Relaxed surfaces of PdCa23Sn4O32 (P2/m)

Miller indices refer to the conventional cell with roughly a = 9.5 Å, b = 9.5 Å, c = 9.5 Å, beta = 90.1°. A slab's termination, or an adsorbate's site, needn't be the most stable one. Unless it was free, the lattice is the bulk crystal's, which may come from another functional.

A (001) slab (46 Ca, 64 O, 2 Pd and 8 Sn atoms), relaxed in r2SCAN with the first 60 atoms held:
120
Lattice="9.4298 0 0 0 9.4744 0 0 0 32.2302" pbc="T T F"
O 0 9.181 12.173
Sn 0 7.144 12.334
Ca 2.274 0.029 12.389
Ca 7.155 0.029 12.389
O 4.715 0.273 12.417
O 2.616 2.38 12.395
Sn 4.715 2.362 12.393
O 6.814 2.38 12.395
O 4.715 4.467 12.397
Ca 2.365 4.749 12.382
Ca 7.065 4.749 12.382
O 0 5.047 12.442
O 2.093 7.111 12.388
O 7.336 7.111 12.388
O 4.715 2.351 14.508
O 0 7.324 14.475
Pd 0 0 14.787
O 2.231 0 14.787
Ca 4.715 0 14.787
O 7.199 0 14.787
Ca 2.323 2.339 14.785
Ca 7.107 2.339 14.785
Ca 0 4.737 14.787
O 2.324 4.737 14.787
Ca 4.715 4.737 14.787
O 7.106 4.737 14.787
Ca 2.323 7.135 14.788
Ca 7.107 7.135 14.788
O 0 2.151 15.098
O 4.715 7.124 15.066
O 0 4.427 17.132
Sn 0 2.331 17.24
O 2.093 2.363 17.186
O 7.336 2.363 17.186
Ca 2.365 4.725 17.192
Ca 7.065 4.725 17.192
O 4.715 5.008 17.177
O 2.616 7.094 17.179
Sn 4.715 7.112 17.181
O 6.814 7.094 17.179
O 4.715 9.202 17.157
Ca 2.274 9.446 17.185
Ca 7.155 9.446 17.185
O 0 0.294 17.401
O 0 2.415 19.341
O 4.715 7.097 19.286
Ca 2.362 2.355 19.6
Ca 7.068 2.355 19.6
Ca 0 4.732 19.598
O 2.36 4.732 19.598
Ca 4.715 4.732 19.598
O 7.069 4.732 19.598
Ca 2.362 7.109 19.596
Ca 7.068 7.109 19.596
Ca 0 9.469 19.598
O 2.376 9.469 19.598
Ca 4.715 9.469 19.598
O 7.054 9.469 19.598
O 4.715 2.367 19.91
O 0 7.049 19.854
Ca 2.377 0.01 7.503
Ca 7.053 0.01 7.503
Ca 2.358 4.739 7.519
Ca 7.072 4.739 7.519
O 0 0.343 7.564
O 2.041 2.377 7.632
O 7.389 2.377 7.632
O 0 4.41 7.633
O 4.715 5.063 7.643
O 2.682 7.106 7.63
O 6.748 7.106 7.63
O 4.715 9.144 7.638
Sn 0 2.372 7.775
Sn 4.715 7.104 7.798
O 0 2.356 9.832
O 4.715 7.096 9.854
Ca 0 9.433 9.902
O 2.365 9.473 9.921
O 7.065 9.473 9.921
Ca 2.366 2.359 9.989
Ca 7.064 2.359 9.989
Ca 0 4.733 9.989
O 2.357 4.732 9.955
Ca 4.715 4.717 9.994
O 7.072 4.732 9.955
Ca 2.35 7.107 9.99
Ca 7.08 7.107 9.99
Ca 4.715 9.472 10.022
O 0 7.053 10.234
O 4.715 2.361 10.297
O 0 9.163 21.789
Ca 2.253 0.02 21.999
Ca 7.177 0.02 21.999
O 4.715 0.266 22.037
O 2.623 2.367 22.02
Sn 4.715 2.353 22.034
O 6.807 2.367 22.02
O 4.715 4.452 22.025
Ca 2.365 4.742 21.995
Ca 7.065 4.742 21.995
Sn 0 7.134 21.981
O 2.091 7.103 22.016
O 7.339 7.103 22.016
O 0 5.032 22.051
O 0 7.311 24.142
O 4.715 2.328 24.187
O 2.211 0 24.342
O 7.219 0 24.342
Ca 2.261 2.3 24.345
Ca 7.168 2.3 24.345
Ca 0 4.58 24.308
O 2.314 4.727 24.326
O 7.116 4.727 24.326
Ca 4.715 4.818 24.341
Ca 4.715 9.38 24.303
Pd 0 0.052 24.431
Ca 2.36 7.133 24.361
Ca 7.07 7.133 24.361
O 0 2.199 24.589
O 4.715 7.131 24.605

A (001) slab (46 Ca, 64 O, 2 Pd and 8 Sn atoms), relaxed in r2SCAN with the first 60 atoms held:
120
Lattice="9.4298 0 0 0 9.4744 0 0 0 32.379" pbc="T T F"
O 0 7.324 12.322
O 4.715 2.351 12.355
Pd 0 0 12.633
O 2.231 0 12.633
Ca 4.715 0 12.633
O 7.199 0 12.633
Ca 2.323 2.339 12.632
Ca 7.107 2.339 12.632
Ca 0 4.737 12.633
O 2.324 4.737 12.633
Ca 4.715 4.737 12.633
O 7.106 4.737 12.633
Ca 2.323 7.135 12.635
Ca 7.107 7.135 12.635
O 0 2.151 12.945
O 4.715 7.124 12.912
O 2.093 2.363 15.033
O 7.336 2.363 15.033
O 0 4.427 14.979
Ca 2.365 4.725 15.039
Ca 7.065 4.725 15.039
O 4.715 5.008 15.023
O 2.616 7.094 15.025
Sn 4.715 7.112 15.027
O 6.814 7.094 15.025
O 4.715 9.202 15.003
Ca 2.274 9.446 15.031
Ca 7.155 9.446 15.031
Sn 0 2.331 15.086
O 0 0.294 15.247
O 4.715 7.097 17.132
O 0 2.415 17.188
Ca 2.362 2.355 17.446
Ca 7.068 2.355 17.446
Ca 0 4.732 17.444
O 2.36 4.732 17.444
Ca 4.715 4.732 17.444
O 7.069 4.732 17.444
Ca 2.362 7.109 17.443
Ca 7.068 7.109 17.443
Ca 0 9.469 17.444
O 2.376 9.469 17.444
Ca 4.715 9.469 17.444
O 7.054 9.469 17.444
O 0 7.049 17.701
O 4.715 2.367 17.757
O 0 9.171 19.642
Sn 0 7.133 19.802
Ca 2.274 0.018 19.857
Ca 7.155 0.018 19.857
O 4.715 0.263 19.885
O 2.616 2.37 19.863
Sn 4.715 2.352 19.862
O 6.814 2.37 19.863
O 4.715 4.456 19.866
Ca 2.365 4.739 19.85
Ca 7.065 4.739 19.85
O 0 5.037 19.91
O 2.093 7.101 19.856
O 7.336 7.101 19.856
O 0 2.36 7.574
O 4.715 7.078 7.637
Ca 0 0.038 7.708
Ca 2.286 2.354 7.908
Ca 7.144 2.354 7.908
Ca 0 4.649 7.895
O 2.36 4.72 7.949
O 7.07 4.72 7.949
Ca 4.715 4.789 7.918
Ca 2.437 7.097 7.898
Ca 6.993 7.097 7.898
O 2.371 9.467 7.894
O 7.059 9.467 7.894
O 0 7.029 7.987
Ca 4.715 9.383 7.955
O 4.715 2.357 8.098
O 0 9.167 9.907
Sn 0 7.141 10.132
Ca 2.237 0.032 10.233
Ca 7.193 0.032 10.233
Sn 4.715 2.352 10.229
O 2.082 7.112 10.234
O 7.348 7.112 10.234
O 4.715 0.269 10.278
O 2.616 2.372 10.25
O 6.814 2.372 10.25
O 4.715 4.451 10.259
Ca 2.365 4.745 10.25
Ca 7.065 4.745 10.25
O 0 5.05 10.286
O 4.715 2.34 21.969
O 0 7.289 21.956
Ca 4.715 4.719 22.234
Ca 2.317 7.13 22.25
Ca 7.113 7.13 22.25
Ca 4.715 0.018 22.268
Ca 2.327 2.331 22.255
Ca 7.103 2.331 22.255
O 2.324 4.732 22.282
O 7.106 4.732 22.282
Ca 0 4.767 22.266
Pd 0 9.435 22.282
O 2.176 9.458 22.314
O 7.254 9.458 22.314
O 4.715 7.133 22.368
O 0 2.077 22.49
Sn 4.715 7.117 24.43
Sn 0 2.318 24.574
O 2.057 2.366 24.556
O 7.373 2.366 24.556
O 0 4.364 24.564
O 4.715 5.073 24.57
O 2.674 7.095 24.59
O 6.756 7.095 24.59
O 4.715 9.147 24.572
Ca 2.377 4.706 24.708
Ca 7.053 4.706 24.708
Ca 2.23 9.446 24.786
Ca 7.2 9.446 24.786
O 0 0.475 25.322

A (100) slab (46 Ca, 64 O, 2 Pd and 8 Sn atoms), relaxed in r2SCAN with the first 60 atoms held:
120
Lattice="9.4298 0 0 0 9.622 0 0 0 32.1139" pbc="T T F"
O 0 7.282 12.236
O 4.715 2.394 12.27
Ca 0 0.005 12.543
O 2.324 0.005 12.543
Ca 4.715 0.005 12.543
O 7.106 0.005 12.543
Ca 0 4.816 12.543
O 2.36 4.816 12.543
Ca 4.715 4.816 12.543
O 7.069 4.816 12.543
Ca 2.365 7.222 12.534
Ca 7.065 7.222 12.534
Ca 2.365 2.41 12.553
Ca 7.065 2.41 12.553
O 4.715 7.238 12.817
O 0 2.351 12.851
Ca 2.323 0.006 14.942
Ca 7.107 0.006 14.942
O 2.093 2.407 14.915
O 7.336 2.407 14.915
Sn 0 2.461 14.947
O 0 4.562 14.861
Ca 2.362 4.82 14.92
Ca 7.068 4.82 14.92
O 4.715 5.131 14.908
O 2.616 7.238 14.903
Sn 4.715 7.236 14.921
O 6.814 7.238 14.903
O 4.715 9.351 14.93
O 0 0.319 15.129
O 0 2.623 16.984
O 4.715 7.262 17.01
Pd 0 0.01 17.281
O 2.231 0.01 17.281
Ca 4.715 0.01 17.281
O 7.199 0.01 17.281
Ca 2.274 2.408 17.307
Ca 7.155 2.408 17.307
Ca 0 4.821 17.281
O 2.376 4.821 17.281
Ca 4.715 4.821 17.281
O 7.054 4.821 17.281
Ca 2.274 7.234 17.255
Ca 7.155 7.234 17.255
O 4.715 2.38 17.551
O 0 7.019 17.577
O 0 9.323 19.432
Ca 2.323 0.014 19.62
Ca 7.107 0.014 19.62
O 4.715 0.291 19.631
Sn 4.715 2.406 19.64
Ca 2.362 4.822 19.641
Ca 7.068 4.822 19.641
Sn 0 7.181 19.614
O 2.093 7.235 19.646
O 7.336 7.235 19.646
O 2.616 2.405 19.659
O 6.814 2.405 19.659
O 4.715 4.511 19.653
O 0 5.08 19.701
O 0 2.257 7.582
O 4.715 7.27 7.567
Pd 0 0.094 7.729
O 2.217 0.033 7.817
O 7.213 0.033 7.817
Ca 2.268 2.349 7.823
Ca 7.162 2.349 7.823
Ca 0 4.643 7.849
O 2.314 4.824 7.828
O 7.116 4.824 7.828
Ca 4.715 4.922 7.82
Ca 2.363 7.279 7.796
Ca 7.067 7.279 7.796
Ca 4.715 9.547 7.865
O 4.715 2.38 7.979
O 0 7.504 8.004
O 4.715 0.313 10.124
O 2.623 2.429 10.139
Sn 4.715 2.408 10.13
O 6.807 2.429 10.139
O 4.715 4.516 10.129
Ca 2.364 4.844 10.149
Ca 7.066 4.844 10.149
O 0 5.169 10.093
O 2.092 7.241 10.114
O 7.337 7.241 10.114
Sn 0 7.295 10.146
Ca 2.247 0.047 10.155
Ca 7.182 0.047 10.155
O 0 9.342 10.361
O 4.715 2.406 21.743
O 0 7.28 21.708
Ca 0 0.015 22.022
Ca 4.715 0.014 21.993
Ca 2.373 2.42 22.019
Ca 7.057 2.42 22.019
Ca 0 4.834 22.026
Ca 4.715 4.809 22.021
Ca 2.348 7.231 22.006
Ca 7.082 7.231 22.006
O 2.344 0.014 22.051
O 7.086 0.014 22.051
O 0 2.416 22.147
O 2.359 4.827 22.081
O 7.071 4.827 22.081
O 4.715 7.225 22.142
Sn 0 2.417 24.203
Sn 4.715 7.23 24.196
O 0 0.362 24.333
O 4.715 9.278 24.344
O 2.031 2.413 24.375
O 7.399 2.413 24.375
O 0 4.464 24.37
O 4.715 5.185 24.368
O 2.68 7.233 24.364
O 6.75 7.233 24.364
Ca 2.361 0.01 24.465
Ca 7.069 0.01 24.465
Ca 2.358 4.827 24.477
Ca 7.072 4.827 24.477

A (010) slab (46 Ca, 64 O, 2 Pd and 8 Sn atoms), relaxed in r2SCAN with the first 60 atoms held:
120
Lattice="9.4744 0 0 -0.0102 9.622 0 0 0 31.7802" pbc="T T F"
Pd 0 0 12.225
Ca 4.737 0 12.225
O 2.151 0.311 12.225
O 4.427 2.345 12.225
Sn 2.331 2.453 12.225
O 0.294 2.614 12.225
O 2.415 4.555 12.225
Ca -0.005 4.811 12.225
Ca 4.732 4.811 12.225
O 7.049 5.067 12.225
O 9.171 7.008 12.225
Sn 7.133 7.169 12.225
O 5.037 7.277 12.225
O 7.313 9.311 12.225
O 2.363 2.399 14.318
O 7.101 7.223 14.318
O 0 0 14.456
O 4.737 0 14.549
Ca 7.135 0.002 14.548
Ca 9.446 2.398 14.499
Ca 0.018 7.224 14.499
Ca 2.329 9.62 14.548
Ca 4.725 2.405 14.589
O -0.005 4.811 14.601
Ca 2.355 4.813 14.587
O 4.732 4.811 14.585
Ca 7.109 4.809 14.587
Ca 4.739 7.217 14.589
O 7.094 2.392 14.84
O 2.37 7.23 14.84
Ca 0 0 16.94
Ca 4.737 0 16.94
O 7.124 0.279 16.94
O 5.008 2.39 16.94
Sn 7.112 2.394 16.94
O 9.202 2.37 16.94
O 7.097 4.499 16.94
Ca -0.005 4.811 16.94
Ca 4.732 4.811 16.94
O 2.367 5.123 16.94
Sn 2.352 7.228 16.94
O 4.456 7.232 16.94
O 0.263 7.252 16.94
O 2.34 9.343 16.94
O 7.094 2.392 19.039
O 2.37 7.23 19.039
O 4.737 0 19.331
Ca 7.135 0.002 19.332
Ca 4.725 2.405 19.29
O -0.005 4.811 19.279
Ca 2.355 4.813 19.293
O 4.732 4.811 19.294
Ca 7.109 4.809 19.293
Ca 4.739 7.217 19.29
Ca 2.329 9.62 19.332
O 0 0 19.424
Ca 9.446 2.398 19.38
Ca 0.018 7.224 19.38
O 2.363 2.399 19.561
O 7.101 7.223 19.561
Ca 0 0 7.421
Ca 4.737 0 7.444
Ca -0.005 4.811 7.45
Ca 4.732 4.811 7.411
O 5.073 2.388 7.518
O 7.102 4.437 7.518
O 2.362 5.185 7.518
O 4.392 7.234 7.518
O 7.121 0.341 7.568
O 9.145 2.375 7.564
O 0.319 7.247 7.564
O 2.343 9.281 7.568
Sn 7.109 2.395 7.705
Sn 2.355 7.227 7.705
O 7.085 2.404 9.758
O -0.005 4.811 9.793
O 4.732 4.811 9.798
O 2.379 7.218 9.758
Ca 2.337 0.006 9.912
O 4.737 0 9.861
Ca 4.711 2.406 9.857
Ca 2.357 4.798 9.857
Ca 7.107 4.824 9.857
Ca 4.753 7.216 9.857
Ca 7.128 9.616 9.912
O 0 0 9.99
Ca 9.452 2.392 9.961
Ca 0.012 7.23 9.961
O 2.363 2.401 10.133
O 7.102 7.221 10.133
Pd 0 0 21.592
Ca 4.737 0 21.637
O 2.238 0.327 21.643
O 0.309 2.599 21.647
Ca -0.005 4.811 21.645
O 9.155 7.023 21.647
O 7.226 9.295 21.643
Sn 2.351 2.449 21.678
O 4.44 2.374 21.671
O 2.408 4.549 21.676
Ca 4.732 4.811 21.661
O 7.056 5.073 21.676
O 5.024 7.248 21.671
Sn 7.114 7.173 21.678
O 0 0 23.671
O 2.358 2.389 23.814
Ca 9.383 2.413 23.843
Ca 0.082 7.209 23.843
O 7.107 7.233 23.814
O 4.737 0 23.904
Ca 7.125 0.083 23.884
Ca 2.339 9.539 23.884
Ca 4.798 2.401 23.977
Ca 7.107 4.732 23.991
O -0.005 4.811 23.963
O 4.732 4.811 23.974
Ca 2.357 4.89 23.991
Ca 4.666 7.221 23.977
O 7.1 2.387 24.214
O 2.364 7.235 24.214
